Relaxed structures: Tl(0001) on N-ended Ta2N(−12−11) (ε-Fe2N structure)

The metal film is strained to fit the substrate, and the learned potential PET-MAD placed it. DFT then relaxed the substrate's upper half and the film's two nearest planes, with the rest of the film rigid.

The strained film alone (40 Tl atoms), relaxed in r2SCAN+rVV10:
40
Lattice="1.4244 7.0747 0 -14.4333 0 0 0 0 29.677" pbc="T T F"
Tl -3.158 0.302 15.666
Tl -8.803 0.992 15.699
Tl 0.045 1.717 15.688
Tl -5.609 2.421 15.677
Tl -11.255 3.12 15.706
Tl -2.426 3.826 15.682
Tl -8.072 4.526 15.709
Tl 0.728 5.257 15.698
Tl -4.897 5.954 15.667
Tl -10.537 6.645 15.675
Tl -6.34 0.641 18.434
Tl -3.167 2.058 18.45
Tl 0.002 3.477 18.448
Tl -5.623 4.187 18.443
Tl -2.447 5.606 18.449
Tl -11.964 1.35 18.454
Tl -8.793 2.766 18.455
Tl -11.26 4.889 18.46
Tl -8.075 6.307 18.463
Tl 0.726 7.018 18.461
Tl -2.837 0.066 21.096
Tl -8.468 0.773 21.096
Tl -14.099 1.481 21.096
Tl -5.296 2.188 21.096
Tl -10.927 2.895 21.096
Tl -2.124 3.603 21.096
Tl -7.755 4.31 21.096
Tl -13.386 5.018 21.096
Tl -4.584 5.725 21.096
Tl -10.215 6.433 21.096
Tl -6.591 0.537 23.854
Tl -12.222 1.245 23.854
Tl -3.419 1.952 23.854
Tl -9.05 2.66 23.854
Tl -0.248 3.367 23.854
Tl -5.878 4.075 23.854
Tl -11.509 4.782 23.854
Tl -2.707 5.489 23.854
Tl -8.338 6.197 23.854
Tl 0.465 6.904 23.854

The substrate's slab alone (24 N and 48 Ta atoms), relaxed in r2SCAN+rVV10:
72
Lattice="1.4244 7.0747 0 -14.4333 0 0 0 0 29.677" pbc="T T F"
N -7.426 1.796 5.5
N -0.21 1.796 5.5
N -11.288 6.513 5.501
N -4.072 6.513 5.501
Ta -7.167 3.865 5.649
Ta 0.049 3.865 5.649
Ta -9.209 6.359 5.649
Ta -1.993 6.359 5.649
Ta -12.475 1.602 5.676
Ta -5.259 1.602 5.676
Ta -9.558 1.981 5.88
Ta -2.342 1.981 5.88
Ta -11.527 4.387 5.88
Ta -4.311 4.387 5.88
Ta -6.155 6.776 5.95
Ta 1.061 6.776 5.95
N -7.674 5.533 6.813
N -0.458 5.533 6.813
Ta -7.274 1.908 7.843
Ta -0.057 1.908 7.843
Ta -9.181 4.3 7.81
Ta -1.964 4.3 7.81
Ta -11.149 6.641 7.844
Ta -3.933 6.641 7.844
N -9.42 2.166 7.97
N -2.204 2.166 7.97
N -11.32 4.486 7.971
N -4.104 4.486 7.971
Ta -9.597 0.018 8.198
Ta -2.381 0.018 8.198
Ta -11.54 2.368 8.208
Ta -4.323 2.368 8.208
Ta -13.46 4.736 8.197
Ta -6.243 4.736 8.197
N -13.009 1.166 9.18
N -5.792 1.166 9.18
Ta -9.214 2.312 10.129
Ta -1.997 2.312 10.129
Ta -11.136 4.66 10.129
Ta -3.92 4.66 10.129
Ta -5.823 7.049 10.199
Ta 1.393 7.049 10.199
N -9.368 0.176 10.375
N -2.152 0.176 10.375
N -13.261 4.93 10.375
N -6.044 4.93 10.375
Ta -11.506 0.447 10.511
Ta -4.29 0.447 10.511
Ta -13.417 2.781 10.511
Ta -6.2 2.781 10.511
Ta -8.177 5.122 10.54
Ta -0.96 5.122 10.54
N -9.698 3.876 11.488
N -2.482 3.876 11.488
Ta -11.2 2.647 12.396
Ta -3.983 2.647 12.396
Ta -9.206 0.345 12.538
Ta -1.989 0.345 12.538
Ta -13.063 5.056 12.537
Ta -5.846 5.056 12.537
Ta -8.141 3.037 12.612
Ta -0.924 3.037 12.612
Ta -10.214 5.569 12.612
Ta -2.998 5.569 12.612
N -11.346 0.566 12.834
N -4.13 0.566 12.834
Ta -13.523 0.745 12.796
Ta -6.307 0.745 12.796
N -13.269 2.914 12.834
N -6.052 2.914 12.834
N -6.309 6.651 13.644
N 0.908 6.651 13.644

The strained film alone (40 Tl atoms), relaxed in r2SCAN+rVV10:
40
Lattice="1.4244 7.0747 0 -14.4333 0 0 0 0 29.677" pbc="T T F"
Tl -8.601 0.636 15.681
Tl 0.201 1.343 15.681
Tl -5.429 2.051 15.681
Tl -11.06 2.758 15.681
Tl -2.258 3.466 15.681
Tl -7.889 4.173 15.681
Tl 0.914 4.881 15.681
Tl -4.717 5.588 15.681
Tl -10.348 6.296 15.681
Tl -1.546 7.003 15.681
Tl -6.295 0.292 18.449
Tl -11.926 1 18.449
Tl -3.124 1.707 18.449
Tl -8.755 2.415 18.449
Tl 0.048 3.122 18.449
Tl -5.583 3.83 18.449
Tl -11.214 4.537 18.449
Tl -2.412 5.245 18.449
Tl -8.043 5.952 18.449
Tl 0.76 6.66 18.449
Tl -8.5 0.519 21.101
Tl -14.131 1.226 21.101
Tl -5.329 1.934 21.101
Tl -10.96 2.641 21.101
Tl -2.157 3.349 21.101
Tl -7.788 4.056 21.101
Tl -13.419 4.763 21.101
Tl -4.616 5.471 21.101
Tl -10.247 6.178 21.101
Tl -1.445 6.886 21.101
Tl -6.623 0.283 23.859
Tl -12.254 0.99 23.859
Tl -3.452 1.698 23.859
Tl -9.083 2.405 23.859
Tl -0.28 3.113 23.859
Tl -5.911 3.82 23.859
Tl -11.542 4.528 23.859
Tl -2.739 5.235 23.859
Tl -8.37 5.942 23.859
Tl 0.432 6.65 23.859
